Relaxed structures: P-3m1 SrMg2Sb2(10-11) on P21/m ZrSe3(001)

2 cells of SrMg2Sb2(10-11) on 4 of ZrSe3(001), with [11-2-3] along [1-20]; the film is strained by +2.6% and −4.5% in the plane and +0.7% along its normal. The learned potential PET-MAD placed the film on the substrate, for up to three pairs of terminations. DFT then relaxed up to 6 Å on each side of the interface, with the rest of the substrate held and the rest of the film rigid, and the same atoms of each slab alone.

The strained slab of P-3m1 SrMg2Sb2(10-11) alone (28 Mg, 28 Sb and 14 Sr atoms), relaxed in r2SCAN+rVV10:
70
Lattice="7.522 5.4177 0 -7.522 5.4177 0 0 0 38.4" pbc="T T F"
Mg -0.438 1.063 7.534
Mg -4.199 3.772 7.534
Sb 4.321 6.689 7.921
Sb 0.56 9.397 7.921
Sr 4.63 3.494 8.349
Sr 0.869 6.202 8.349
Sb 1.238 3.03 8.487
Sb -2.523 5.739 8.487
Mg -1.497 3.296 9.399
Mg -5.258 6.005 9.399
Mg 4.013 6.416 10.789
Mg 0.252 9.124 10.789
Sb 5.002 3.916 11.63
Sb 1.241 6.625 11.63
Sr 1.559 3.394 11.903
Sr -2.202 6.104 11.903
Sb -1.84 2.89 12.199
Sb -5.601 5.598 12.199
Mg 6.672 5.811 13.013
Mg 2.911 8.52 13.013
Mg 4.692 3.578 14.467
Mg 0.931 6.286 14.467
Sb 1.922 3.792 15.279
Sb -1.839 6.501 15.279
Sr -1.503 3.296 15.56
Sr -5.264 6.005 15.56
Sb 6.356 5.504 15.844
Sb 2.595 8.213 15.844
Mg 3.584 5.717 16.657
Mg -0.177 8.425 16.657
Mg 1.604 3.483 18.112
Mg -2.157 6.192 18.112
Sb -1.165 3.698 18.924
Sb -4.926 6.407 18.924
Sr 6.693 5.911 19.204
Sr 2.932 8.619 19.204
Sb 3.268 5.409 19.488
Sb -0.493 8.118 19.488
Mg 0.497 5.622 20.302
Mg -3.264 8.331 20.302
Mg -1.483 3.388 21.756
Mg -5.244 6.097 21.756
Sb -0.492 0.894 22.568
Sb -4.253 3.603 22.568
Sr 3.605 5.816 22.849
Sr -0.156 8.525 22.849
Sb 0.181 5.315 23.133
Sb -3.58 8.024 23.133
Mg 1.17 2.819 23.946
Mg -2.591 5.528 23.946
Mg -0.81 0.585 25.401
Mg -4.571 3.294 25.401
Sb 3.942 6.218 26.213
Sb 0.181 8.927 26.213
Sr 0.551 5.72 26.503
Sr -3.21 8.429 26.503
Sb 0.867 2.489 26.781
Sb -2.894 5.198 26.781
Mg -1.918 2.692 27.608
Mg -5.679 5.401 27.608
Mg 3.609 5.798 29.006
Mg -0.152 8.506 29.006
Sb 4.631 3.359 29.91
Sb 0.87 6.068 29.91
Sr 1.238 2.898 30.073
Sr -2.523 5.607 30.073
Sb -2.221 2.407 30.464
Sb -5.982 5.116 30.464
Mg 6.302 5.325 30.866
Mg 2.541 8.034 30.866
